Relaxed crystal structures

Zr2Ir2SbAs (P-4m2), relaxed in r2SCAN:
{"group": "P-4m2", "cell": {"a": 4.406, "c": 6.233}, "sites": [["As", "1a", 0, 0, 0], ["Sb", "1c", 0.5, 0.5, 0.5], ["Zr", "1b", 0.5, 0.5, 0], ["Zr", "1d", 0, 0, 0.5], ["Ir", "2g", 0, 0.5, 0.2451]]}

Zr2Ta3W (R-3m), relaxed in r2SCAN:
{"group": "R-3m", "cell": {"a": 5.636, "c": 12.931}, "sites": [["W", "3a", 0, 0, 0], ["Ta", "9d", 0.5, 0, 0.5], ["Zr", "6c", 0, 0, 0.3743]]}

Zr2OsIrSb (P3m1), relaxed in r2SCAN:
{"group": "P3m1", "cell": {"a": 4.496, "c": 5.682}, "sites": [["Sb", "1a", 0, 0, 0], ["Ir", "1b", "1/3", "2/3", 0.2], ["Zr", "1c", "2/3", "1/3", 0.3398], ["Os", "1a", 0, 0, 0.5198], ["Zr", "1b", "1/3", "2/3", 0.7059]]}

PaZrOs (I4mm), relaxed in r2SCAN:
{"group": "I4mm", "cell": {"a": 3.513, "c": 10.045}, "sites": [["Os", "2a", 0, 0, 0], ["Zr", "2a", 0, 0, 0.3235], ["Pa", "2a", 0, 0, 0.6269]]}

ThZr3Pt4 (Pmm2), relaxed in r2SCAN:
{"group": "Pmm2", "cell": {"a": 3.605, "b": 4.316, "c": 10.578}, "sites": [["Th", "1a", 0, 0, 0.14], ["Zr", "1b", 0, 0.5, 0.8483], ["Zr", "1c", 0.5, 0, 0.6394], ["Zr", "1d", 0.5, 0.5, 0.3724], ["Pt", "1a", 0, 0, 0.4173], ["Pt", "1b", 0, 0.5, 0.5941], ["Pt", "1c", 0.5, 0, 0.8961], ["Pt", "1d", 0.5, 0.5, 0.0911]]}

ThZr3Ir4 (Pmm2), relaxed in r2SCAN:
{"group": "Pmm2", "cell": {"a": 3.581, "b": 4.296, "c": 10.269}, "sites": [["Th", "1a", 0, 0, 0.14], ["Zr", "1b", 0, 0.5, 0.8454], ["Zr", "1c", 0.5, 0, 0.641], ["Zr", "1d", 0.5, 0.5, 0.3706], ["Ir", "1a", 0, 0, 0.4148], ["Ir", "1b", 0, 0.5, 0.5893], ["Ir", "1c", 0.5, 0, 0.8957], ["Ir", "1d", 0.5, 0.5, 0.0855]]}

HfZr3W3 (P6mm), relaxed in r2SCAN:
{"group": "P6mm", "cell": {"a": 5.28, "c": 5.698}, "sites": [["W", "3c", 0.5, 0, 0], ["Hf", "1a", 0, 0, 0.2588], ["Zr", "1a", 0, 0, 0.7369], ["Zr", "2b", "1/3", "2/3", 0.4981]]}

Zr2IrPtGeSb (Pmm2), relaxed in r2SCAN:
{"group": "Pmm2", "cell": {"a": 4.423, "b": 4.424, "c": 6.263}, "sites": [["Ge", "1a", 0, 0, 0], ["Sb", "1d", 0.5, 0.5, 0.488], ["Zr", "1d", 0.5, 0.5, -0.0062], ["Zr", "1a", 0, 0, 0.4902], ["Ir", "1b", 0, 0.5, 0.2391], ["Pt", "1c", 0.5, 0, 0.748]]}

ThZr3Pt4 (Pmc21), relaxed in r2SCAN:
{"group": "Pmc2_1", "cell": {"a": 4.321, "b": 5.571, "c": 13.626}, "sites": [["Th", "2a", 0, 0.0062, 0], ["Zr", "2a", 0, 0.2297, 0.2485], ["Zr", "2b", 0.5, 0.2956, 0.8165], ["Zr", "2b", 0.5, 0.4873, 0.5757], ["Pt", "2a", 0, 0.2989, 0.6871], ["Pt", "2a", 0, 0.4904, 0.9325], ["Pt", "2b", 0.5, 0.047, 0.1494], ["Pt", "2b", 0.5, 0.1915, 0.375]]}

ThZr3Pt4 (Cm), relaxed in r2SCAN:
{"group": "Cm", "cell": {"a": 7.236, "b": 8.568, "c": 5.578, "beta": 108.84}, "sites": [["Th", "2a", 0.074, 0, 0.296], ["Zr", "2a", 0.5662, 0, 0.3012], ["Zr", "4b", 0.9273, 0.2351, 0.7383], ["Pt", "2a", 0.2345, 0, 0.8409], ["Pt", "2a", 0.6714, 0, 0.8236], ["Pt", "4b", 0.7949, 0.2454, 0.2053]]}

ThZr3Pt4 (Pmma), relaxed in r2SCAN:
{"group": "Pmma", "cell": {"a": 4.311, "b": 7.2, "c": 10.569}, "sites": [["Th", "2e", 0.25, 0, 0.1441], ["Zr", "2f", 0.25, 0.5, 0.147], ["Zr", "4k", 0.25, 0.2571, 0.6341], ["Pt", "2e", 0.25, 0, 0.4138], ["Pt", "2f", 0.25, 0.5, 0.4101], ["Pt", "4k", 0.25, 0.2761, 0.9022]]}
